Relaxed structures from a DFT study of these cases:
- tetrakis(tert-butoxo)hafnium adsorbed on a full inhibitor layer of 3-hexyne (bound by hexyne → C6H9* + ½ H2; 3.2 per nm²) on bare Ru(0001)
- the reaction Hf(OtBu)4 → C16H35HfO4* + H* (by C-H scission; Hf(OtBu)4 = tetrakis(tert-butoxo)hafnium) at a full inhibitor layer of 3-hexyne (bound by hexyne → C6H9* + ½ H2; 3.2 per nm²) on bare Ru(0001)
- the reaction Hf(OtBu)4 → Hf(OtBu)3* + OtBu* (Hf(OtBu)4 = tetrakis(tert-butoxo)hafnium) at a full inhibitor layer of 3-hexyne (bound by hexyne → C6H9* + ½ H2; 3.2 per nm²) on bare Ru(0001)
- tetrakis(tert-butoxo)hafnium adsorbed on a full inhibitor layer of 3-hexyne (bound by hexyne → C6H9* + ½ H2; 3.2 per nm²), less one molecule per cell, on bare Ru(0001)
- the reaction Hf(OtBu)4 → C16H35HfO4* + H* (by C-H scission; Hf(OtBu)4 = tetrakis(tert-butoxo)hafnium) at a full inhibitor layer of 3-hexyne (bound by hexyne → C6H9* + ½ H2; 3.2 per nm²), less one molecule per cell, on bare Ru(0001)
- the reaction Hf(OtBu)4 → Hf(OtBu)3* + OtBu* (Hf(OtBu)4 = tetrakis(tert-butoxo)hafnium) at a full inhibitor layer of 3-hexyne (bound by hexyne → C6H9* + ½ H2; 3.2 per nm²), less one molecule per cell, on bare Ru(0001)

They can include metastable forms and reference structures, such as a clean host or a free molecule. Learned potentials proposed many of the starting structures, and made any amorphous part.

A slab (C46H81HfO4Ru100), relaxed in r2SCAN+rVV10 with the first 50 atoms held:
232
Lattice="13.485 0 0 -6.7425 11.6784 0 0 0 32.5" pbc="T T F"
Ru 0 1.557 6
Ru 2.697 1.557 6
Ru 5.394 1.557 6
Ru 8.091 1.557 6
Ru 10.788 1.557 6
Ru -1.349 3.893 6
Ru 1.348 3.893 6
Ru 4.045 3.893 6
Ru 6.742 3.893 6
Ru 9.439 3.893 6
Ru -2.697 6.229 6
Ru 0 6.229 6
Ru 2.697 6.229 6
Ru 5.394 6.229 6
Ru 8.091 6.229 6
Ru -4.046 8.564 6
Ru -1.349 8.564 6
Ru 1.348 8.564 6
Ru 4.045 8.564 6
Ru 6.742 8.564 6
Ru -5.394 10.9 6
Ru -2.697 10.9 6
Ru 0 10.9 6
Ru 2.697 10.9 6
Ru 5.394 10.9 6
Ru 1.348 0.779 8.126
Ru 4.045 0.779 8.126
Ru 6.742 0.779 8.126
Ru 9.439 0.779 8.126
Ru 12.136 0.779 8.126
Ru 0 3.114 8.126
Ru 2.697 3.114 8.126
Ru 5.394 3.114 8.126
Ru 8.091 3.114 8.126
Ru 10.788 3.114 8.126
Ru -1.349 5.45 8.126
Ru 1.348 5.45 8.126
Ru 4.045 5.45 8.126
Ru 6.742 5.45 8.126
Ru 9.439 5.45 8.126
Ru -2.697 7.786 8.126
Ru 0 7.786 8.126
Ru 2.697 7.786 8.126
Ru 5.394 7.786 8.126
Ru 8.091 7.786 8.126
Ru -4.046 10.121 8.126
Ru -1.349 10.121 8.126
Ru 1.348 10.121 8.126
Ru 4.045 10.121 8.126
Ru 6.742 10.121 8.126
Ru 0 1.565 10.232
Ru 8.088 1.553 10.237
Ru 10.8 1.558 10.239
Ru 1.353 3.906 10.204
Ru 4.055 3.878 10.219
Ru 9.447 3.884 10.223
Ru -2.695 6.237 10.234
Ru 2.701 6.213 10.239
Ru 8.095 6.221 10.224
Ru -1.35 8.566 10.248
Ru 1.351 8.562 10.237
Ru 4.045 8.556 10.231
Ru 6.75 8.577 10.235
Ru -0.003 10.898 10.231
Ru 2.695 10.901 10.237
Ru 5.401 10.894 10.234
Ru 2.706 1.571 10.256
Ru 5.411 1.57 10.258
Ru -1.338 3.896 10.252
Ru 6.728 3.878 10.255
Ru -0.005 6.229 10.252
Ru 5.394 6.209 10.251
Ru -4.038 8.581 10.251
Ru -5.396 10.888 10.252
Ru -2.71 10.887 10.264
Ru 1.373 0.785 12.286
Ru 4.019 0.766 12.284
Ru 9.459 0.78 12.289
Ru 2.747 3.081 12.322
Ru 8.115 3.104 12.314
Ru 10.798 3.084 12.331
Ru 1.315 5.444 12.27
Ru 9.452 5.397 12.315
Ru -1.335 5.471 12.327
Ru 6.755 5.479 12.282
Ru 2.676 7.732 12.343
Ru 0.028 7.774 12.344
Ru 5.439 7.781 12.266
Ru 8.066 7.766 12.33
Ru -1.363 10.092 12.273
Ru 1.298 10.125 12.347
Ru 6.717 10.097 12.309
Ru 6.782 0.706 12.363
Ru 12.126 0.765 12.383
Ru 0.066 3.161 12.374
Ru 4.04 5.522 12.365
Ru -2.648 7.775 12.372
Ru 4.075 10.12 12.357
Ru -4.008 10.178 12.555
Ru 5.47 3.129 12.741
H -5.471 10.887 13.343
C -4.02 7.021 13.837
C 2.631 9.27 13.782
C -2.888 6.214 13.888
C 1.377 8.624 13.91
C 11.216 1.94 14.011
C -0.885 2.01 13.95
C 4.219 4.237 14.01
C 6.558 1.98 14.057
C 3.7 2.96 14.111
C 7.335 3.119 14.165
H 1.162 2.174 14.529
C 8.331 7.609 14.461
C 3.695 9.901 14.494
H 5.454 0.258 14.62
C 6.441 0.704 14.611
C 0.179 2.623 14.607
C 4.175 5.532 14.563
H -2.766 11.043 14.725
H 7.008 5.949 14.753
H 5.117 6.007 14.791
H 4.824 8.122 14.791
H 8.479 8.631 14.765
C -3.513 10.248 14.751
H -2.957 9.322 14.892
H 3.44 10.856 14.935
H -2.45 4.531 15.026
H -1.161 5.701 15.033
H -1.276 8.167 14.979
H 9.544 1.117 15.054
H 2.098 5.534 15.102
C -2.249 5.602 15.111
H -0.756 9.832 15.112
H 2.961 1.302 15.197
C 10.487 1.616 15.281
H 8.34 4.604 15.325
C 7.361 6.835 15.289
C 0.835 8.382 15.315
C 4.658 9.077 15.298
C 3.617 2.151 15.368
C 3.045 5.962 15.447
H 2.953 7.043 15.432
H 5.625 9.573 15.399
H 7.226 10.82 15.382
H 1.299 11.12 15.385
C 7.748 3.705 15.48
H 0.895 7.314 15.534
H 6.498 7.452 15.529
C -0.597 8.833 15.513
H 1.338 0.647 15.614
H 4.589 1.7 15.57
C 7.337 0.206 15.718
H 10.199 2.578 15.721
H 0.464 4.399 15.838
H 11.851 0.023 15.858
H 8.444 2.974 15.899
C -0.04 3.43 15.859
H -1.097 3.604 16.039
H 1.494 8.889 16.033
C -5.543 11.333 16.026
H 5.857 4.563 16.129
C -4.258 10.529 16.11
H 7.905 1.02 16.167
H 7.788 6.494 16.24
C 11.289 0.832 16.321
H 4.28 8.862 16.308
H 2.32 3.512 16.475
C 6.64 3.906 16.504
H 3.207 5.655 16.487
C -2.709 6.096 16.473
H -0.017 11.455 16.514
C 3.202 2.901 16.629
H 9.698 5.982 16.599
H -2.456 7.144 16.624
H -0.865 8.846 16.576
H 7.975 8.796 16.646
H 0.352 2.877 16.718
H 12.006 1.474 16.832
H 6.183 2.95 16.768
H -3.778 8.567 16.95
O -3.297 11.257 16.904
H 4.001 3.55 16.984
C -4.591 9.289 16.953
H -5.982 11.436 17.024
H 10.623 0.406 17.077
H -2.216 5.516 17.258
H 2.979 2.176 17.416
H 7.046 4.342 17.42
H -4.76 9.62 17.985
H 8.002 2.03 18.276
H 1.442 11.213 18.446
H -0.997 7.202 18.551
O 5.788 0.644 18.748
Hf -2.576 11.234 18.703
H 0.757 1.387 18.76
H -3.515 7.247 18.912
C 7.631 2.068 19.302
O -2.106 9.466 19.297
H 6.963 2.925 19.393
C 1.068 11.255 19.471
C 6.889 0.783 19.643
H 1.727 2.638 19.553
C -0.865 7.454 19.603
C 1.04 1.808 19.727
H 0.069 8.008 19.709
H 0.52 10.333 19.673
H 7.208 10.814 19.847
O 2.854 0.268 19.904
H 8.481 2.211 19.972
C -3.352 7.533 19.951
C -2.039 8.297 20.095
H 0.141 2.194 20.213
H -0.786 6.528 20.176
H 1.921 11.314 20.15
H -4.187 8.16 20.272
C 1.71 0.74 20.586
H -3.343 6.628 20.562
C -5.973 11.236 20.808
C 6.353 0.853 21.072
H 5.667 1.696 21.172
H 6.616 11.544 21.349
H -0.932 11.616 21.324
H -5.467 10.459 21.384
C -1.826 8.714 21.547
H 2.87 2.141 21.746
H -0.881 9.252 21.651
H 7.164 0.974 21.794
C 2.164 1.327 21.919
H -2.638 9.37 21.87
H -1.8 7.843 22.205
H 2.661 0.561 22.517
H 1.315 1.715 22.485

A slab (C46H81HfO4Ru100), relaxed in r2SCAN+rVV10 with the first 50 atoms held:
232
Lattice="13.485 0 0 -6.7425 11.6784 0 0 0 32.5" pbc="T T F"
Ru 0 1.557 6
Ru 2.697 1.557 6
Ru 5.394 1.557 6
Ru 8.091 1.557 6
Ru 10.788 1.557 6
Ru -1.349 3.893 6
Ru 1.348 3.893 6
Ru 4.045 3.893 6
Ru 6.742 3.893 6
Ru 9.439 3.893 6
Ru -2.697 6.229 6
Ru 0 6.229 6
Ru 2.697 6.229 6
Ru 5.394 6.229 6
Ru 8.091 6.229 6
Ru -4.046 8.564 6
Ru -1.349 8.564 6
Ru 1.348 8.564 6
Ru 4.045 8.564 6
Ru 6.742 8.564 6
Ru -5.394 10.9 6
Ru -2.697 10.9 6
Ru 0 10.9 6
Ru 2.697 10.9 6
Ru 5.394 10.9 6
Ru 1.348 0.779 8.126
Ru 4.045 0.779 8.126
Ru 6.742 0.779 8.126
Ru 9.439 0.779 8.126
Ru 12.136 0.779 8.126
Ru 0 3.114 8.126
Ru 2.697 3.114 8.126
Ru 5.394 3.114 8.126
Ru 8.091 3.114 8.126
Ru 10.788 3.114 8.126
Ru -1.349 5.45 8.126
Ru 1.348 5.45 8.126
Ru 4.045 5.45 8.126
Ru 6.742 5.45 8.126
Ru 9.439 5.45 8.126
Ru -2.697 7.786 8.126
Ru 0 7.786 8.126
Ru 2.697 7.786 8.126
Ru 5.394 7.786 8.126
Ru 8.091 7.786 8.126
Ru -4.046 10.121 8.126
Ru -1.349 10.121 8.126
Ru 1.348 10.121 8.126
Ru 4.045 10.121 8.126
Ru 6.742 10.121 8.126
Ru -0.008 1.566 10.237
Ru 8.084 1.554 10.232
Ru 10.798 1.564 10.23
Ru -1.331 3.901 10.244
Ru 1.353 3.902 10.212
Ru 4.05 3.878 10.222
Ru 9.44 3.892 10.237
Ru -2.697 6.231 10.234
Ru 2.695 6.219 10.234
Ru 8.099 6.219 10.23
Ru -4.043 8.566 10.237
Ru 1.36 8.568 10.241
Ru 4.046 8.554 10.221
Ru 6.75 8.573 10.236
Ru -2.711 10.881 10.243
Ru 2.693 10.902 10.231
Ru 5.403 10.893 10.226
Ru 2.706 1.579 10.251
Ru 5.407 1.575 10.266
Ru 6.727 3.867 10.251
Ru -0.004 6.232 10.258
Ru 5.397 6.212 10.252
Ru -1.339 8.563 10.251
Ru -5.401 10.882 10.254
Ru 0.002 10.904 10.259
Ru 1.359 0.781 12.282
Ru 4.03 0.753 12.274
Ru 9.443 0.778 12.279
Ru 2.745 3.091 12.337
Ru 8.106 3.126 12.315
Ru 10.804 3.109 12.311
Ru 1.31 5.444 12.272
Ru -1.318 5.456 12.335
Ru 4.043 5.542 12.346
Ru 6.758 5.485 12.272
Ru -2.65 7.754 12.347
Ru 0.037 7.776 12.33
Ru 5.444 7.779 12.265
Ru -1.371 10.105 12.294
Ru 4.084 10.131 12.343
Ru 6.738 10.108 12.303
Ru 6.77 0.73 12.395
Ru 12.099 0.763 12.355
Ru 0.084 3.117 12.385
Ru 9.464 5.401 12.356
Ru 2.672 7.744 12.362
Ru 8.06 7.768 12.367
Ru -3.969 10.143 12.436
Ru 1.331 10.138 12.358
Ru 5.454 3.158 12.73
H -5.415 10.88 13.32
C 2.765 9.234 13.843
C -2.831 6.27 13.89
C -4.012 7.015 13.851
C 1.47 8.719 13.935
C -0.964 1.94 13.957
C 11.146 2.015 13.99
C 4.268 4.328 14.01
C 6.648 2.103 14.073
C 7.245 3.337 14.129
H 3.833 0.137 14.233
C 3.639 3.109 14.16
H -1.813 10.388 14.255
C -2.907 10.689 14.254
H 1.071 1.631 14.418
C 0.254 2.362 14.492
C 4.319 5.635 14.529
C 8.453 7.779 14.502
C 3.854 9.909 14.482
C 6.515 0.82 14.611
H -4.703 8.799 14.609
H 5.494 0.503 14.716
H 5.294 6.091 14.661
H 5.252 8.275 14.68
H 9.547 0.879 14.799
H -1.143 5.293 14.774
H 3.582 10.843 14.964
C 10.252 1.648 15.13
C -1.997 5.906 15.097
H 8.215 4.897 15.171
H 2.292 5.728 15.246
H 0.448 7.375 15.238
C 0.727 8.433 15.23
H -0.217 8.979 15.16
C 4.944 9.184 15.212
H 1.445 11.255 15.201
H 9.603 2.505 15.319
C 7.384 4.212 15.335
H 3.174 7.247 15.312
H 5.827 9.824 15.291
H 6.487 4.83 15.394
H 6.776 6.733 15.448
H -2.907 8.313 15.351
H -5.452 10.194 15.407
H 4.327 1.623 15.504
H 2.619 1.829 15.523
C 3.554 2.387 15.472
C 3.268 6.175 15.451
H -1.555 6.824 15.491
H 1.123 4.022 15.561
C 7.392 0.169 15.65
C 0.355 3.259 15.695
C 7.622 7.366 15.691
H 10.309 4.249 15.823
C -3.287 10.42 15.752
H 1.803 0.115 15.903
H -0.596 3.753 15.88
C -4.754 10.729 16.046
H 11.696 0.421 16.19
C -2.753 5.179 16.199
H 7.227 8.258 16.175
H 4.643 8.885 16.228
C -2.854 9.016 16.17
H 0.034 11.16 16.234
H 7.837 0.884 16.344
C 10.968 1.208 16.401
H 8.221 6.831 16.437
H 3.527 5.995 16.502
H -1.818 9.059 16.509
H 2.053 9.667 16.465
H 0.61 2.681 16.591
H 9.916 5.794 16.583
C 1.422 8.783 16.553
O -2.535 11.313 16.601
C 3.712 3.23 16.734
C 7.521 3.517 16.685
H 4.623 3.83 16.702
H 11.51 2.045 16.848
H 8.456 2.963 16.779
H 6.7 2.822 16.873
H 2.87 3.902 16.894
H 2.042 7.965 16.918
H -2.088 4.947 17.034
H -3.463 8.644 16.998
H 10.256 0.831 17.141
H -4.968 10.485 17.09
H 0.667 8.996 17.314
H 7.513 4.271 17.477
H 3.787 2.573 17.606
H 0.711 0.742 18.065
H -0.747 7.315 18.201
Hf -2.225 11.346 18.53
H -2.45 7.262 18.682
O 5.712 1.136 18.943
H 1.466 2.103 18.911
C 0.865 1.201 19.043
H 8.114 2.231 18.958
C -1.426 7.299 19.057
O -1.452 9.69 19.133
H 7.409 10.136 19.139
H 6.054 3.726 19.183
H -0.109 1.487 19.445
O -3.897 11.599 19.425
H -1.235 6.39 19.632
H 0.917 8.622 19.605
H 8.156 0.678 19.806
C 7.829 1.718 19.876
C -1.219 8.538 19.925
C 1.579 0.229 19.979
C 6.316 1.772 20.062
C 5.814 3.211 20.113
C -5.955 10.61 20.115
H 4.729 3.223 20.239
C 0.216 8.594 20.441
H 6.539 10.802 20.529
H 8.344 2.19 20.715
H -3.233 8.536 20.7
H -5.43 9.917 20.776
H 6.266 3.756 20.945
H 0.366 9.49 21.046
H 0.443 7.721 21.055
C -2.211 8.547 21.084
H 2.383 1.787 21.24
C 1.801 0.869 21.346
C 5.914 1.027 21.335
H -0.487 11.669 21.286
H 4.826 1.033 21.447
H -2.072 7.676 21.728
H -2.08 9.45 21.686
H 0.849 1.115 21.82
H 2.347 0.183 21.997
H 6.351 1.491 22.221

A slab (C30H45Ru100), relaxed in r2SCAN+rVV10 with the first 50 atoms held:
175
Lattice="13.485 0 0 -6.7425 11.6784 0 0 0 25" pbc="T T F"
Ru 0 1.557 6
Ru 2.697 1.557 6
Ru 5.394 1.557 6
Ru 8.091 1.557 6
Ru 10.788 1.557 6
Ru -1.349 3.893 6
Ru 1.348 3.893 6
Ru 4.045 3.893 6
Ru 6.742 3.893 6
Ru 9.439 3.893 6
Ru -2.697 6.229 6
Ru 0 6.229 6
Ru 2.697 6.229 6
Ru 5.394 6.229 6
Ru 8.091 6.229 6
Ru -4.046 8.564 6
Ru -1.349 8.564 6
Ru 1.348 8.564 6
Ru 4.045 8.564 6
Ru 6.742 8.564 6
Ru -5.394 10.9 6
Ru -2.697 10.9 6
Ru 0 10.9 6
Ru 2.697 10.9 6
Ru 5.394 10.9 6
Ru 1.348 0.779 8.126
Ru 4.045 0.779 8.126
Ru 6.742 0.779 8.126
Ru 9.439 0.779 8.126
Ru 12.136 0.779 8.126
Ru 0 3.114 8.126
Ru 2.697 3.114 8.126
Ru 5.394 3.114 8.126
Ru 8.091 3.114 8.126
Ru 10.788 3.114 8.126
Ru -1.349 5.45 8.126
Ru 1.348 5.45 8.126
Ru 4.045 5.45 8.126
Ru 6.742 5.45 8.126
Ru 9.439 5.45 8.126
Ru -2.697 7.786 8.126
Ru 0 7.786 8.126
Ru 2.697 7.786 8.126
Ru 5.394 7.786 8.126
Ru 8.091 7.786 8.126
Ru -4.046 10.121 8.126
Ru -1.349 10.121 8.126
Ru 1.348 10.121 8.126
Ru 4.045 10.121 8.126
Ru 6.742 10.121 8.126
Ru -0.014 1.567 10.239
Ru 5.407 1.571 10.243
Ru 8.085 1.562 10.241
Ru 10.794 1.567 10.232
Ru -1.336 3.904 10.248
Ru 1.341 3.9 10.21
Ru 4.048 3.875 10.224
Ru -2.702 6.23 10.23
Ru 2.701 6.213 10.238
Ru 8.096 6.224 10.242
Ru -4.044 8.556 10.238
Ru -1.338 8.575 10.23
Ru 1.361 8.568 10.237
Ru 4.043 8.555 10.229
Ru -2.692 10.898 10.248
Ru 0.005 10.9 10.237
Ru 2.698 10.905 10.234
Ru 5.406 10.889 10.228
Ru 2.701 1.577 10.259
Ru 6.723 3.875 10.262
Ru 9.438 3.902 10.25
Ru -0.011 6.232 10.26
Ru 5.393 6.214 10.266
Ru 6.749 8.571 10.251
Ru -5.401 10.885 10.26
Ru 1.364 0.74 12.277
Ru 4.003 0.741 12.279
Ru 9.439 0.778 12.291
Ru 2.721 3.078 12.328
Ru 8.079 3.122 12.334
Ru 10.786 3.122 12.322
Ru 1.299 5.439 12.273
Ru -1.336 5.462 12.342
Ru 6.77 5.498 12.291
Ru -2.631 7.806 12.343
Ru 0.025 7.786 12.324
Ru 5.44 7.769 12.282
Ru -1.377 10.101 12.273
Ru 1.32 10.129 12.347
Ru 6.759 10.138 12.292
Ru -4.015 10.165 12.289
Ru 6.76 0.72 12.371
Ru 12.092 0.749 12.355
Ru 0.067 3.11 12.398
Ru 9.443 5.42 12.383
Ru 4.042 5.51 12.368
Ru 2.667 7.731 12.365
Ru 8.075 7.817 12.423
Ru 4.068 10.126 12.356
Ru 5.442 3.117 12.722
C -3.938 7.198 13.85
C -1.051 1.957 13.949
C -2.84 6.325 13.902
C 1.434 8.711 13.936
C 2.743 9.187 13.855
C 11.057 1.957 13.969
C 4.215 4.21 14.016
C 6.49 1.979 14.1
C 3.612 2.968 14.131
C 7.19 3.169 14.167
H 5.334 0.249 14.53
H 0.938 1.56 14.468
C 0.178 2.353 14.491
C 3.831 9.859 14.493
C 6.326 0.689 14.6
C 4.274 5.512 14.552
C 8.631 8.026 14.561
H 5.229 8.211 14.647
H 5.256 5.944 14.729
H -4.472 9.036 14.731
H 9.468 0.785 14.779
H -1.08 5.715 14.974
H 3.555 10.776 15.004
C 10.163 1.572 15.107
H 8.189 4.735 15.177
H 2.223 5.652 15.194
C -2.088 6.083 15.196
H 0.376 7.361 15.208
C 0.677 8.412 15.226
H -0.26 8.976 15.175
C 4.938 9.123 15.189
H 1.14 11.028 15.248
H 9.503 2.421 15.294
H 5.826 9.757 15.25
H 4.121 1.302 15.351
H 2.464 1.753 15.448
C 3.469 2.175 15.402
C 7.345 4.069 15.363
H 6.464 4.713 15.413
H 7.129 6.713 15.414
H 3.161 7.128 15.356
C 3.207 6.049 15.458
H 1.19 3.897 15.594
H 10.544 4.154 15.643
C 7.19 0.077 15.67
C 0.299 3.276 15.672
H -0.569 3.926 15.735
H -1.958 7.059 15.68
C 7.788 7.528 15.707
C -2.784 5.113 16.14
H 7.175 8.333 16.107
H 11.637 0.382 16.168
H 7.772 0.826 16.203
H 4.659 8.817 16.209
C 10.895 1.156 16.376
H -0.174 11.228 16.399
H 9.729 5.494 16.455
H 3.414 5.815 16.51
H 8.422 7.169 16.528
H 1.91 9.658 16.542
H 0.367 2.706 16.608
H 4.712 3.481 16.62
C 1.383 8.705 16.554
C 3.767 2.94 16.689
C 7.486 3.405 16.734
H 11.422 2.01 16.806
H 2.103 7.933 16.815
H 6.695 2.674 16.907
H 8.444 2.901 16.862
H 2.986 3.667 16.91
H -2.18 4.947 17.036
H 10.197 0.773 17.125
H 0.641 8.745 17.355
H 3.83 2.249 17.532
H 7.413 4.166 17.514

A slab (C40H72HfO4Ru100), relaxed in r2SCAN+rVV10 with the first 50 atoms held:
217
Lattice="13.485 0 0 -6.7425 11.6784 0 0 0 32.5" pbc="T T F"
Ru 0 1.557 6
Ru 2.697 1.557 6
Ru 5.394 1.557 6
Ru 8.091 1.557 6
Ru 10.788 1.557 6
Ru -1.349 3.893 6
Ru 1.348 3.893 6
Ru 4.045 3.893 6
Ru 6.742 3.893 6
Ru 9.439 3.893 6
Ru -2.697 6.229 6
Ru 0 6.229 6
Ru 2.697 6.229 6
Ru 5.394 6.229 6
Ru 8.091 6.229 6
Ru -4.046 8.564 6
Ru -1.349 8.564 6
Ru 1.348 8.564 6
Ru 4.045 8.564 6
Ru 6.742 8.564 6
Ru -5.394 10.9 6
Ru -2.697 10.9 6
Ru 0 10.9 6
Ru 2.697 10.9 6
Ru 5.394 10.9 6
Ru 1.348 0.779 8.126
Ru 4.045 0.779 8.126
Ru 6.742 0.779 8.126
Ru 9.439 0.779 8.126
Ru 12.136 0.779 8.126
Ru 0 3.114 8.126
Ru 2.697 3.114 8.126
Ru 5.394 3.114 8.126
Ru 8.091 3.114 8.126
Ru 10.788 3.114 8.126
Ru -1.349 5.45 8.126
Ru 1.348 5.45 8.126
Ru 4.045 5.45 8.126
Ru 6.742 5.45 8.126
Ru 9.439 5.45 8.126
Ru -2.697 7.786 8.126
Ru 0 7.786 8.126
Ru 2.697 7.786 8.126
Ru 5.394 7.786 8.126
Ru 8.091 7.786 8.126
Ru -4.046 10.121 8.126
Ru -1.349 10.121 8.126
Ru 1.348 10.121 8.126
Ru 4.045 10.121 8.126
Ru 6.742 10.121 8.126
Ru 10.789 1.556 10.23
Ru -1.355 3.89 10.24
Ru 1.342 3.897 10.236
Ru 4.044 3.88 10.222
Ru 6.751 3.901 10.24
Ru 9.437 3.904 10.23
Ru 2.709 6.207 10.236
Ru -4.046 8.56 10.216
Ru 1.352 8.564 10.233
Ru 4.032 8.56 10.238
Ru 6.734 8.57 10.243
Ru -2.704 10.893 10.237
Ru -0.001 10.913 10.25
Ru 5.391 10.896 10.241
Ru -0.012 1.548 10.253
Ru 2.69 1.56 10.256
Ru 5.392 1.559 10.263
Ru 8.098 1.564 10.253
Ru -2.693 6.236 10.257
Ru -0.001 6.244 10.256
Ru 5.381 6.222 10.255
Ru 8.101 6.24 10.261
Ru -1.336 8.576 10.253
Ru -5.383 10.89 10.255
Ru 2.697 10.916 10.253
Ru 1.355 0.746 12.297
Ru 6.806 0.773 12.302
Ru 8.064 3.147 12.289
Ru 10.739 3.195 12.341
Ru -1.315 5.465 12.295
Ru 1.323 5.453 12.274
Ru 6.758 5.452 12.29
Ru 2.668 7.716 12.344
Ru 5.422 7.769 12.293
Ru 6.724 10.143 12.285
Ru -1.34 10.183 12.285
Ru 12.145 0.73 12.39
Ru 4.056 0.834 12.368
Ru 9.432 0.819 12.366
Ru 0.011 3.137 12.384
Ru 2.618 3.07 12.36
Ru 5.501 3.067 12.366
Ru 4.05 5.452 12.376
Ru 9.444 5.504 12.373
Ru -2.601 7.751 12.367
Ru -0.014 7.795 12.367
Ru 8.014 7.767 12.352
Ru -4.03 10.143 12.373
Ru 4.075 10.093 12.389
Ru 1.308 10.179 12.363
C 4.082 3.771 13.75
C 12.144 2.252 13.827
C -4.029 8.461 13.755
C 2.672 9.214 13.801
C 10.834 1.724 13.87
C 4.044 2.348 13.892
C 9.419 7.039 13.9
C 1.372 8.663 13.869
C -0.354 2.997 14.543
C 4.08 4.993 14.507
C -3.968 9.691 14.5
C 3.806 9.683 14.528
H 4.924 7.817 14.565
H -1.565 4.762 14.81
H 1.961 5.084 14.845
H 7.407 9.939 14.842
H 5.039 5.262 14.95
H -2.991 9.904 14.938
H 0.461 2.418 14.981
H 9.329 0.74 15.065
H 7.327 5.642 15.117
H -0.139 7.737 15.108
H 3.669 10.609 15.078
H 3.801 0.692 15.246
C 10.138 1.47 15.198
C 0.698 8.436 15.214
C 4.712 8.69 15.208
H -0.528 10.222 15.159
C 4.077 1.75 15.286
C -0.772 4.212 15.334
H 9.777 5.461 15.324
C 9.32 6.453 15.297
C -5.127 10.166 15.337
H 6.207 1.379 15.352
C 2.892 5.354 15.356
H 9.63 2.405 15.469
H 0.06 4.899 15.495
H 5.662 9.146 15.487
H -5.086 11.248 15.479
H 2.867 6.426 15.556
H 7.361 7.318 15.675
C 7.866 6.353 15.754
C 0.203 9.745 15.822
C 5.447 1.904 15.939
H 3.31 2.256 15.888
H 1.422 7.963 15.888
H 11.739 0.221 15.984
H 5.741 2.956 15.989
H -3.595 7.093 15.984
H 1.026 10.451 15.956
H 4.255 8.286 16.121
C 11.083 1.032 16.314
H -1.163 3.932 16.321
H 2.909 4.828 16.322
H -5.137 9.695 16.331
H 11.724 1.851 16.641
H 7.802 6.006 16.788
H -0.265 9.566 16.793
H 0.728 1.077 17.015
H 5.446 1.495 16.952
H 10.511 0.685 17.179
H 10.288 3.896 17.335
H 8.235 2.497 17.439
H 3.197 10.041 17.503
H 0.88 3.503 17.58
H 2.321 0.786 17.737
H 5.704 9.865 17.808
C 1.249 0.833 17.943
H 7.314 3.884 18.043
H 9.539 5.334 18.045
H 2.894 8.452 18.229
C 7.93 3.032 18.341
C 10.04 4.392 18.275
H -5.828 11.525 18.272
H 2.446 3.303 18.387
H 5.498 8.222 18.441
C 3.039 9.514 18.446
C 1.363 3.264 18.529
C 5.531 9.28 18.713
H -2.514 4.613 18.803
H 2.13 9.901 18.91
C 0.933 1.88 19.004
H 7.324 2.359 18.95
C 9.156 3.486 19.127
O -0.47 1.893 19.202
H 1.08 4.02 19.263
H 6.37 9.438 19.395
C 4.231 9.724 19.379
O 9.902 2.337 19.474
O 4.334 11.103 19.661
Hf 11.399 1.275 20.055
H 2.693 1.513 20.224
H 8.138 5.079 20.197
C 1.606 1.53 20.328
C 8.74 4.194 20.413
H 3.955 7.903 20.527
H 1.277 0.544 20.667
C 4.019 8.98 20.694
H 8.156 3.518 21.04
H 9.625 4.504 20.973
H 1.337 2.262 21.091
H 3.095 9.315 21.169
H 4.849 9.18 21.374
O 11.634 1.471 21.945
C 11.615 1.447 23.356
H 9.511 1.927 23.441
H 5.512 11.066 23.437
H 3.755 11.279 23.412
H 0.284 1.39 23.491
H -0.401 3.023 23.493
H 10.579 3.338 23.477
C 11.432 0.002 23.808
C 10.453 2.314 23.833
C -0.541 2.004 23.857
H -0.509 2.017 24.948
H 10.397 2.328 24.923
H 4.666 11.609 24.897
